Relaxed structures from a DFT study of these cases:
- a Ga vacancy with added 2 H near the interface of amorphous HfO2 on amorphous InGa3Zn2O8
- a Ga vacancy near the interface of amorphous HfO2 on amorphous InGa3Zn2O8

They can include metastable forms and reference structures, such as a clean host or a free molecule. Learned potentials proposed many of the starting structures, and made any amorphous part.

A periodic cell (Ga29H2Hf40In10O160Zn20, charge +1), relaxed in r2SCAN:
261
Lattice="11 0 0 0 11 0 0 0 25.96" pbc="T T T"
O 6.287 8.379 0.013
Ga 0.854 4.836 0.197
O 0.618 1.334 0.389
Ga 1.801 9.354 0.557
O 4.514 5.732 0.735
O 4.283 10.986 0.664
O 0.47 8.095 0.856
O 3.438 8.449 0.906
Zn 4.758 1.889 0.987
O 10.267 5.835 0.96
In 9.728 2.43 1.1
O 7.673 9.956 1.321
Zn 7.264 0.845 1.719
O 1.83 5.51 1.674
O 7.175 5.857 1.702
Zn 7.072 7.958 1.779
In 9.796 9.793 1.818
O 1.061 10.375 1.946
Ga 1.403 1.298 2.136
Zn 5.703 4.573 2.083
Ga 4.495 9.771 2.094
O 3.158 2.033 2.187
O 6.212 2.617 2.154
Ga 0.513 6.77 2.275
O 8.984 7.782 2.338
O 0.583 3.038 2.394
O 9.324 0.837 2.46
Ga 8.888 5.6 2.535
In 3.471 6.764 2.462
O 8.875 3.713 2.554
Zn 2.632 3.847 2.711
O 5.232 8.077 2.855
O 5.776 0.062 2.986
O 1.719 7.852 3.155
O 4.244 4.906 3.388
O 3.354 10.161 3.494
Zn 7.545 2.86 3.65
O 10.583 5.8 3.562
Zn 4.05 1.011 3.71
Ga 1.506 9.658 3.737
Ga 0.17 4.075 3.905
O 10.31 9.627 3.963
O 1.172 0.756 4.067
O 8.162 6.037 4.289
In 10.082 0.788 4.497
In 9.047 7.943 4.501
Ga 6.743 10.653 4.482
O 1.907 4.284 4.571
Ga 5.442 7.875 4.717
O 7.09 8.887 4.697
O 8.015 0.994 4.92
O 3.476 6.917 4.888
O 10.244 2.964 5.04
O 6.628 3.545 5.152
Ga 3.47 5.069 5.183
O 3.679 1.956 5.284
Ga 7.231 5.194 5.585
O 1.621 9.332 5.603
O 5.886 6.423 5.721
O 5.878 0.262 5.989
In 1.893 1.208 6.026
Ga 2.764 8.041 6.147
Zn 5.05 2.903 6.178
O 9.72 7.904 6.449
O 4.586 8.704 6.354
O 10.793 0.316 6.54
Zn 0.006 9.304 6.694
Ga 7.467 1.156 6.757
Ga 10.457 3.41 6.811
O 4.073 4.524 6.858
Ga 4.744 10.395 7.114
O 1.043 2.607 7.329
O 10.553 5.146 7.3
O 7.936 5.218 7.317
O 3.037 0.017 7.414
Zn 5.66 7.234 7.413
O 6.296 2.338 7.598
O 9.078 2.334 7.576
Ga 9.153 6.633 7.684
O 2.067 7.455 7.738
O 8.303 10.785 7.762
Ga 9.934 0.627 8.207
O 7.396 7.672 8.222
Zn 0.864 5.957 8.37
O 5.763 10.449 8.642
In 7.694 3.622 8.688
O 0.396 9.857 8.663
Ga 4.202 4.665 8.793
Ga 7.452 9.443 8.82
O 4.582 6.648 8.901
Ga 2.202 10.323 8.914
Zn 1.774 2.644 9.022
O 10.274 6.986 9.15
Zn 5.465 1.545 9.185
O 3.787 2.843 9.161
Ga 2.889 7.389 9.463
O 6.009 4.593 9.627
O 2.398 5.461 9.607
O 3.49 9.186 9.598
O 1.971 0.762 9.998
O 9.92 1.059 10.038
Ga 10.714 8.63 9.955
O 7.203 1.985 10.071
O 8.963 9.401 10.065
In 6.388 6.632 10.172
O 6.452 8.84 10.466
O 8.743 4.163 10.584
O 1.38 7.858 10.611
Ga 4.912 9.908 10.638
O 4.883 0.742 10.82
O 1.153 3.141 10.761
H 8.756 5.132 10.787
Ga 8.333 0.851 11.021
Zn 0.478 0.425 11.13
H 10.592 5.964 11.054
O 8.258 6.851 11.095
In 3.297 1.993 11.226
Ga 1.887 4.798 11.41
Zn 7.091 3.342 11.557
O 0.017 5.324 11.649
Ga 8.034 8.76 11.591
O 3.578 4.024 11.688
O 5.079 6.717 11.837
O 0.059 9.602 11.853
In 10.232 3.175 11.981
O 7.796 10.577 12.249
O 4.641 9.469 12.408
O 8.29 2.042 12.506
Ga 4.737 5.096 12.528
Ga 1.149 8.076 12.485
O 10.951 1.321 12.793
O 2.131 6.338 12.83
O 2.8 0.931 12.944
O 6.235 4.152 12.975
Zn 5.711 8.043 13.144
O 7.645 7.952 13.22
O 1.29 3.749 13.292
O 10.632 7.423 13.431
Zn 10.356 10.428 13.454
Zn 3.484 10.229 13.64
O 9.728 4.195 13.796
Hf 0.267 5.532 13.868
O 2.145 8.652 14.032
Hf 7.415 0.802 14.099
Hf 1.525 1.958 14.08
O 4.306 5.262 14.373
Zn 8.978 7.426 14.553
O 5.724 2.032 14.693
Hf 3.183 6.939 14.705
O 8.922 10.661 14.749
O 4.944 7.955 14.921
Hf 5.747 4.027 15.038
O 0.545 10.829 15.037
O 8.456 2.129 15.332
O 6.118 10.61 15.262
O 1.66 5.681 15.369
O 3 2.44 15.483
O 3.322 10.57 15.54
O 7.337 5.068 15.585
O 10.064 5.96 15.604
O 0.36 2.236 15.732
Hf 9.143 4.078 15.798
Hf 9.94 0.851 16.105
Hf 4.586 1.015 16.101
O 7.964 7.968 16.078
Hf 1.57 9.482 16.145
Hf 6.146 8.871 16.427
O 2.709 7.695 16.59
O 10.997 8.12 16.685
O 5.404 3.926 17.02
Hf 1.814 3.005 17.139
O 10.95 4.141 17.051
Hf 0.69 6.225 17.089
O 5.475 7.164 17.516
O 10.121 10.388 17.497
O 5.924 1.189 17.607
O 8.432 4.258 17.704
Hf 9.135 8.504 17.726
Hf 6.837 5.603 17.8
O 9.506 1.835 17.877
O 3.481 1.886 17.88
O 7.483 9.689 17.9
O 2.133 10.119 17.885
O 2.18 4.834 18.011
O 4.94 9.684 17.951
Hf 3.68 8.065 18.436
O 1.026 1.798 18.545
O 8.235 6.848 18.634
Hf 5.26 2.832 18.802
Hf 10.045 3.648 18.895
O 10.744 5.767 18.903
O 1.645 7.506 18.968
Hf 6.387 10.927 19.219
Hf 10.051 0.42 19.253
Hf 2.649 0.513 19.314
O 6.061 4.758 19.417
O 10.128 8.442 19.53
O 3.832 6.452 19.676
O 6.9 2.083 19.792
Hf 1.77 5.616 19.925
O 4.604 0.927 19.986
O 3.227 9.41 20.088
O 8.345 10.799 20.116
O 8.833 4.53 20.248
O 0.757 10.79 20.172
O 0.711 3.904 20.325
O 4.167 3.439 20.429
Hf 9.453 6.503 20.432
O 9.834 2.087 20.46
Hf 0.964 8.772 20.507
O 6.122 9.745 20.939
O 2.336 1.613 21.131
Hf 4.732 5.315 21.182
Hf 7.608 3.244 21.276
O 0.399 6.794 21.261
O 8.035 7.682 21.298
Hf 0.531 2.297 21.54
O 2.648 5.589 21.748
Hf 8.088 9.623 21.802
Hf 4.349 9.04 21.863
O 10.253 9.465 21.93
Hf 4.188 2.004 21.996
O 6.631 4.891 21.976
O 5.283 7.175 22.016
O 2.266 8.436 22.156
O 6.209 2.136 22.497
O 9.134 5.715 22.458
O 4.197 10.957 22.517
O 8.688 2.811 22.938
O 4.23 3.967 22.901
Hf 7.23 6.665 22.934
O 0.458 3.479 23.135
Hf 1.615 6.757 23.078
O 0.41 0.93 23.234
O 7.197 8.693 23.492
O 8.65 10.764 23.485
Hf 10.645 10.145 23.738
Hf 9.636 4.383 23.875
O 3.152 1.713 24.019
O 0.313 8.198 23.975
O 4.275 8.919 24.016
Hf 7.085 2.19 24.394
O 3.092 6.356 24.409
O 0.302 5.786 24.522
O 5.785 5.956 24.461
Hf 3.907 10.858 24.556
O 6.054 0.303 24.674
Hf 1.252 2.174 24.668
O 8.471 6.55 24.726
Hf 4.127 4.471 24.787
O 1.91 10.289 24.956
O 8.011 3.914 25.061
Hf 7.481 9.953 25.134
O 5.41 2.993 25.401
Hf 10.174 7.347 25.4
Hf 4.622 7.446 25.351
O 10.652 3.493 25.531
O 2.317 3.815 25.477
O 9.574 9.409 25.503
Zn 7.185 5.47 25.805
O 8.175 1.263 25.902

A periodic cell (Ga29H2Hf40In10O160Zn20, charge -1), relaxed in r2SCAN:
261
Lattice="11 0 0 0 11 0 0 0 25.96" pbc="T T T"
O 6.282 8.375 0.007
Ga 0.859 4.836 0.193
O 0.636 1.338 0.385
Ga 1.808 9.352 0.555
O 4.51 5.734 0.731
O 4.283 10.984 0.662
O 0.518 8.057 0.819
O 10.268 5.824 0.946
O 3.445 8.451 0.912
Zn 4.77 1.885 0.996
In 9.737 2.437 1.103
O 7.686 9.963 1.315
Zn 7.282 0.855 1.721
O 1.83 5.508 1.673
O 7.174 5.859 1.705
Zn 7.073 7.969 1.795
In 9.781 9.81 1.823
O 1.04 10.367 1.931
Ga 1.405 1.295 2.139
O 6.217 2.618 2.147
Zn 5.712 4.573 2.096
Ga 4.5 9.773 2.099
O 3.159 2.03 2.183
Ga 0.501 6.768 2.266
O 9.026 7.777 2.328
O 0.586 3.038 2.389
O 9.334 0.856 2.469
Ga 8.883 5.6 2.539
In 3.463 6.768 2.474
O 8.876 3.716 2.55
Zn 2.637 3.845 2.709
O 5.229 8.077 2.861
O 5.766 0.058 2.994
O 1.699 7.852 3.154
O 4.243 4.91 3.381
O 3.332 10.162 3.473
Zn 7.548 2.865 3.65
O 10.581 5.79 3.554
Zn 4.045 1.004 3.718
Ga 1.486 9.659 3.734
Ga 0.174 4.071 3.906
O 10.319 9.641 3.957
O 1.175 0.76 4.059
O 8.155 6.048 4.284
In 10.087 0.796 4.51
In 9.069 7.943 4.491
Ga 6.748 10.66 4.484
O 1.91 4.291 4.559
Ga 5.463 7.879 4.721
O 7.109 8.891 4.666
O 8.02 0.995 4.933
O 3.473 6.918 4.876
O 10.246 2.965 5.04
O 6.605 3.578 5.114
Ga 3.474 5.069 5.181
O 3.679 1.954 5.285
Ga 7.236 5.201 5.594
O 1.63 9.343 5.598
O 5.886 6.427 5.727
O 5.886 0.253 5.994
In 1.904 1.189 6.036
Ga 2.781 8.054 6.138
Zn 5.063 2.896 6.182
O 4.6 8.71 6.334
O 9.758 7.896 6.418
O 10.805 0.313 6.536
Zn 0.023 9.299 6.716
Ga 7.482 1.133 6.785
Ga 10.466 3.409 6.817
O 4.07 4.52 6.846
Ga 4.761 10.386 7.133
O 1.05 2.595 7.325
O 10.563 5.144 7.282
O 7.945 5.227 7.32
O 3.048 0.005 7.422
Zn 5.689 7.246 7.429
O 6.327 2.345 7.577
O 9.102 2.33 7.587
Ga 9.138 6.675 7.7
O 2.092 7.473 7.726
O 8.337 10.777 7.788
O 7.434 7.722 8.146
Ga 9.962 0.628 8.226
Zn 0.87 5.98 8.341
O 5.801 10.441 8.629
In 7.704 3.627 8.703
O 0.399 9.893 8.671
Ga 4.19 4.658 8.784
O 4.586 6.649 8.891
Ga 7.467 9.437 8.864
Ga 2.216 10.337 8.939
Zn 1.756 2.662 9.033
O 3.754 2.848 9.145
O 10.342 7.048 9.072
Zn 5.493 1.524 9.176
Ga 2.897 7.402 9.464
O 5.97 4.559 9.6
O 2.394 5.479 9.604
O 3.512 9.195 9.585
O 1.972 0.781 10.013
Ga 10.716 8.645 9.957
O 9.924 1.053 10.06
O 7.229 1.989 10.062
O 8.963 9.379 10.135
In 6.359 6.584 10.203
O 6.442 8.814 10.467
O 8.706 4.22 10.594
O 1.393 7.892 10.61
O 1.077 3.172 10.743
Ga 4.918 9.894 10.691
O 4.899 0.724 10.82
H 8.652 5.226 10.794
Ga 8.318 0.834 11.027
O 8.218 6.746 11.005
H 10.518 5.972 11.068
Zn 0.486 0.466 11.164
In 3.347 1.99 11.197
Ga 1.854 4.805 11.395
Zn 7.099 3.341 11.553
Ga 8.024 8.576 11.607
O 3.541 4.019 11.683
O 10.993 5.361 11.656
O 5.05 6.701 11.862
O 0.102 9.637 11.871
In 10.189 3.195 11.953
O 7.718 10.604 12.248
O 4.541 9.406 12.411
O 8.313 2.055 12.506
Ga 4.712 5.083 12.523
Ga 1.159 8.095 12.487
O 10.961 1.353 12.832
O 2.121 6.363 12.829
O 2.808 0.978 12.94
O 6.189 4.101 12.972
Zn 5.71 8.076 13.177
O 1.301 3.806 13.28
O 7.617 8.147 13.334
O 10.623 7.456 13.428
Zn 10.344 10.411 13.456
Zn 3.457 10.255 13.635
O 9.732 4.202 13.795
Hf 0.243 5.569 13.856
Hf 1.545 2.029 14.049
Hf 7.418 0.762 14.058
O 2.128 8.653 14.069
O 4.283 5.243 14.377
Zn 8.924 7.445 14.531
O 5.733 2.008 14.69
Hf 3.181 6.935 14.695
O 8.913 10.651 14.755
Hf 5.717 4 15.027
O 4.928 7.942 14.963
O 0.5 10.764 15.06
O 8.484 2.128 15.319
O 6.111 10.598 15.276
O 1.649 5.686 15.357
O 3.038 2.474 15.481
O 3.302 10.59 15.541
O 7.312 5.046 15.573
O 10.057 5.962 15.607
O 0.421 2.184 15.739
Hf 9.123 4.082 15.775
Hf 9.944 0.843 16.094
Hf 4.602 0.998 16.098
Hf 1.569 9.463 16.136
O 7.941 7.886 16.152
Hf 6.155 8.853 16.424
O 2.7 7.668 16.601
O 10.991 8.112 16.71
O 5.403 3.919 17.023
O 10.95 4.115 17.036
Hf 1.828 2.988 17.134
Hf 0.676 6.209 17.068
O 5.464 7.164 17.545
O 10.092 10.382 17.506
O 5.937 1.188 17.613
O 8.435 4.266 17.699
Hf 9.128 8.49 17.734
Hf 6.839 5.612 17.787
O 9.516 1.831 17.878
O 3.487 1.869 17.882
O 4.938 9.687 17.949
O 7.481 9.686 17.91
O 2.143 10.092 17.893
O 2.174 4.824 18.007
Hf 3.675 8.069 18.429
O 1.037 1.782 18.554
O 8.227 6.836 18.672
Hf 5.268 2.83 18.796
Hf 10.045 3.643 18.879
O 10.743 5.759 18.897
O 1.645 7.508 18.986
Hf 6.391 10.92 19.215
Hf 10.053 0.415 19.25
Hf 2.655 0.497 19.308
O 6.061 4.762 19.409
O 10.125 8.429 19.544
O 3.826 6.446 19.674
O 6.907 2.087 19.793
Hf 1.77 5.615 19.914
O 4.611 0.923 19.989
O 3.237 9.409 20.098
O 8.347 10.8 20.124
O 8.841 4.519 20.249
O 0.759 10.783 20.175
O 0.715 3.897 20.319
O 4.174 3.433 20.426
Hf 9.451 6.494 20.432
O 9.838 2.083 20.46
Hf 0.959 8.765 20.509
O 6.125 9.738 20.94
O 2.345 1.602 21.133
Hf 4.734 5.312 21.17
Hf 7.614 3.241 21.277
O 0.398 6.783 21.265
O 8.043 7.678 21.311
Hf 0.54 2.291 21.527
O 2.647 5.578 21.742
Hf 8.09 9.621 21.808
Hf 4.354 9.036 21.864
O 10.255 9.466 21.931
Hf 4.198 1.999 21.992
O 6.633 4.889 21.97
O 5.284 7.17 22.012
O 2.269 8.429 22.155
O 6.218 2.128 22.497
O 9.129 5.705 22.462
O 4.21 10.954 22.52
O 8.695 2.801 22.938
O 4.235 3.962 22.899
Hf 7.229 6.663 22.939
O 0.464 3.472 23.125
Hf 1.62 6.748 23.073
O 0.415 0.926 23.231
O 7.19 8.694 23.49
O 8.656 10.754 23.491
Hf 10.649 10.142 23.739
Hf 9.643 4.376 23.87
O 3.159 1.706 24.018
O 0.311 8.192 23.962
O 4.271 8.915 24.017
Hf 7.097 2.191 24.401
O 3.096 6.352 24.401
O 0.303 5.78 24.511
O 5.786 5.953 24.459
Hf 3.916 10.854 24.558
O 6.063 0.3 24.682
Hf 1.26 2.171 24.663
O 8.468 6.57 24.726
Hf 4.136 4.472 24.784
O 8.008 3.932 25.044
O 1.916 10.284 24.951
Hf 7.484 9.946 25.15
O 5.414 2.99 25.399
Hf 10.181 7.347 25.397
Hf 4.625 7.445 25.362
O 10.659 3.488 25.524
O 2.321 3.817 25.468
O 9.59 9.407 25.506
Zn 7.192 5.484 25.809
O 8.201 1.285 25.886

A periodic cell (Ga29H2Hf40In10O160Zn20, charge -1), relaxed in r2SCAN:
261
Lattice="11 0 0 0 11 0 0 0 25.96" pbc="T T T"
O 6.283 8.379 0
Ga 0.864 4.837 0.185
O 0.634 1.332 0.379
Ga 1.809 9.347 0.542
O 4.512 5.734 0.726
O 4.28 10.984 0.659
O 0.529 8.044 0.81
O 10.267 5.819 0.941
O 3.445 8.45 0.902
Zn 4.769 1.884 0.987
In 9.74 2.434 1.094
O 7.68 9.966 1.312
Zn 7.279 0.855 1.712
O 1.831 5.502 1.668
O 7.174 5.852 1.694
Zn 7.072 7.962 1.778
In 9.779 9.814 1.808
O 1.042 10.359 1.92
Ga 1.404 1.289 2.13
O 6.219 2.612 2.139
Zn 5.715 4.566 2.086
Ga 4.498 9.769 2.091
O 3.159 2.025 2.178
Ga 0.502 6.762 2.261
O 9.025 7.776 2.3
O 0.589 3.033 2.384
O 9.335 0.855 2.463
O 8.879 3.706 2.543
Ga 8.887 5.589 2.517
In 3.464 6.763 2.457
Zn 2.634 3.84 2.699
O 5.228 8.073 2.844
O 5.759 0.057 2.988
O 1.702 7.842 3.149
O 4.244 4.905 3.37
O 10.58 5.785 3.548
O 3.332 10.152 3.47
Zn 7.553 2.848 3.639
Zn 4.041 0.999 3.709
Ga 1.484 9.65 3.719
Ga 0.173 4.065 3.9
O 10.313 9.633 3.939
O 1.172 0.748 4.046
O 8.151 6.042 4.255
In 10.085 0.783 4.5
In 9.051 7.942 4.454
Ga 6.74 10.659 4.476
O 1.911 4.287 4.551
Ga 5.449 7.882 4.701
O 7.098 8.89 4.657
O 8.017 0.987 4.923
O 3.48 6.915 4.868
O 10.249 2.95 5.03
O 6.594 3.563 5.094
Ga 3.476 5.064 5.165
O 3.675 1.938 5.284
Ga 7.225 5.19 5.553
O 1.615 9.33 5.583
O 5.898 6.435 5.705
O 5.886 0.245 5.992
In 1.898 1.163 6.021
Ga 2.771 8.049 6.125
Zn 5.062 2.879 6.175
O 4.593 8.708 6.326
O 9.7 7.902 6.394
O 10.805 0.289 6.522
Zn 0.014 9.263 6.708
Ga 7.486 1.119 6.777
Ga 10.468 3.381 6.809
O 4.092 4.522 6.825
Ga 4.757 10.384 7.134
O 1.055 2.577 7.314
O 10.567 5.124 7.256
O 7.95 5.206 7.27
Zn 5.661 7.242 7.396
O 3.036 10.98 7.407
O 6.329 2.329 7.573
O 9.1 2.296 7.569
Ga 9.158 6.624 7.633
O 2.057 7.481 7.706
O 8.333 10.744 7.766
Ga 9.968 0.579 8.214
O 7.386 7.652 8.241
Zn 0.835 5.962 8.374
O 5.799 10.432 8.629
In 7.709 3.619 8.665
O 0.369 9.855 8.662
Ga 4.206 4.665 8.762
Ga 7.457 9.429 8.849
O 4.56 6.651 8.865
Ga 2.195 10.294 8.915
Zn 1.803 2.603 9.001
O 10.296 7.039 9.025
O 3.793 2.862 9.133
Zn 5.473 1.564 9.195
Ga 2.873 7.396 9.433
O 2.389 5.465 9.55
O 6.023 4.62 9.567
O 3.514 9.177 9.567
O 1.974 0.729 9.988
O 9.93 1.025 10.037
Ga 10.697 8.586 9.967
O 7.209 2.055 10.087
In 6.353 6.651 10.135
O 8.95 9.352 10.113
O 8.857 4.129 10.497
O 6.444 8.841 10.484
H 9.121 5.069 10.591
O 1.394 7.872 10.593
Ga 4.891 9.916 10.679
O 4.851 0.742 10.804
O 1.239 3.071 10.771
Ga 8.343 0.937 11.023
Zn 0.49 0.416 11.141
O 8.237 6.804 11.08
In 3.289 2.015 11.227
Ga 1.844 4.823 11.318
Zn 7.196 3.434 11.569
O 3.54 4.067 11.674
O 0.092 5.23 11.747
Ga 7.986 8.84 11.655
O 5.16 6.696 11.855
O 0.065 9.586 11.854
In 10.336 3.197 12.014
H 8.157 6.453 11.978
O 7.724 10.677 12.224
O 4.589 9.398 12.404
O 8.351 2.1 12.521
Ga 4.724 5.1 12.519
Ga 1.154 8.052 12.485
O 10.986 1.299 12.816
O 2.188 6.388 12.848
O 2.855 0.931 12.947
O 6.237 4.157 12.978
Zn 5.742 8.066 13.19
O 7.674 8.112 13.295
O 1.329 3.65 13.482
O 10.662 7.424 13.466
Zn 10.358 10.401 13.452
Zn 3.493 10.215 13.641
O 9.704 4.208 13.821
Hf 0.3 5.494 13.813
Hf 7.435 0.837 14.085
Hf 1.575 1.864 14.143
O 2.134 8.672 14.068
O 4.309 5.272 14.371
Zn 9.026 7.514 14.565
O 5.75 2.04 14.703
Hf 3.185 6.953 14.696
O 8.915 10.674 14.738
Hf 5.721 4.03 15.042
O 4.952 7.965 14.96
O 0.507 10.768 15.04
O 8.493 2.144 15.347
O 6.13 10.626 15.273
O 1.684 5.707 15.364
O 3.077 2.45 15.522
O 3.298 10.61 15.54
O 7.308 5.082 15.6
O 10.076 5.969 15.625
O 0.463 2.108 15.848
Hf 9.127 4.127 15.787
Hf 9.937 0.841 16.119
Hf 4.612 1.005 16.11
O 7.971 7.939 16.128
Hf 1.577 9.471 16.146
Hf 6.171 8.876 16.422
O 2.723 7.71 16.607
O 10.998 8.124 16.711
O 5.405 3.941 17.035
O 10.956 4.111 17.031
Hf 0.67 6.205 17.046
Hf 1.847 2.989 17.162
O 5.488 7.188 17.548
O 10.109 10.388 17.521
O 5.954 1.208 17.621
O 8.438 4.271 17.718
Hf 9.139 8.5 17.743
Hf 6.843 5.619 17.801
O 9.517 1.828 17.902
O 3.5 1.874 17.911
O 4.944 9.715 17.936
O 7.492 9.698 17.919
O 2.136 10.13 17.896
O 2.177 4.835 18.012
Hf 3.691 8.085 18.432
O 1.049 1.823 18.618
O 8.239 6.848 18.667
Hf 5.28 2.841 18.806
Hf 10.058 3.648 18.883
O 10.754 5.77 18.895
O 1.662 7.532 18.997
Hf 6.403 10.935 19.221
Hf 10.062 0.423 19.273
Hf 2.667 0.51 19.327
O 6.07 4.77 19.423
O 10.134 8.441 19.551
O 3.841 6.456 19.67
O 6.919 2.096 19.801
Hf 1.779 5.634 19.907
O 4.629 0.932 20.004
O 3.253 9.425 20.098
O 8.352 10.812 20.135
O 0.77 10.794 20.194
O 0.716 3.926 20.339
O 8.853 4.529 20.254
O 4.181 3.44 20.431
Hf 9.465 6.5 20.433
O 9.841 2.094 20.475
Hf 0.97 8.776 20.514
O 6.135 9.739 20.937
O 2.363 1.608 21.153
Hf 4.741 5.32 21.172
Hf 7.632 3.248 21.28
O 0.404 6.796 21.268
O 8.052 7.681 21.312
Hf 0.557 2.305 21.521
O 2.657 5.592 21.739
Hf 8.097 9.623 21.811
Hf 4.365 9.042 21.863
O 10.257 9.474 21.934
Hf 4.214 2.006 21.996
O 6.642 4.893 21.976
O 5.293 7.175 22.013
O 2.279 8.437 22.156
O 6.232 2.134 22.502
O 9.14 5.71 22.467
O 4.225 10.958 22.523
O 8.706 2.803 22.944
O 4.241 3.968 22.899
Hf 7.237 6.667 22.937
O 0.476 3.476 23.128
Hf 1.625 6.755 23.07
O 0.419 0.933 23.228
O 7.192 8.7 23.488
O 8.66 10.759 23.494
Hf 10.655 10.15 23.74
Hf 9.655 4.376 23.869
O 3.169 1.71 24.024
O 0.312 8.197 23.96
O 4.273 8.917 24.014
Hf 7.106 2.196 24.401
O 3.098 6.352 24.4
O 0.308 5.784 24.511
O 5.789 5.954 24.456
Hf 3.92 10.856 24.556
O 6.066 0.306 24.687
Hf 1.267 2.17 24.659
O 8.467 6.579 24.727
Hf 4.139 4.473 24.783
O 1.916 10.287 24.943
O 8.022 3.932 25.049
Hf 7.487 9.951 25.147
O 5.422 2.997 25.4
Hf 10.183 7.35 25.394
Hf 4.628 7.446 25.352
O 10.668 3.487 25.521
O 2.327 3.815 25.469
O 9.597 9.412 25.509
Zn 7.193 5.483 25.799
O 8.209 1.282 25.882
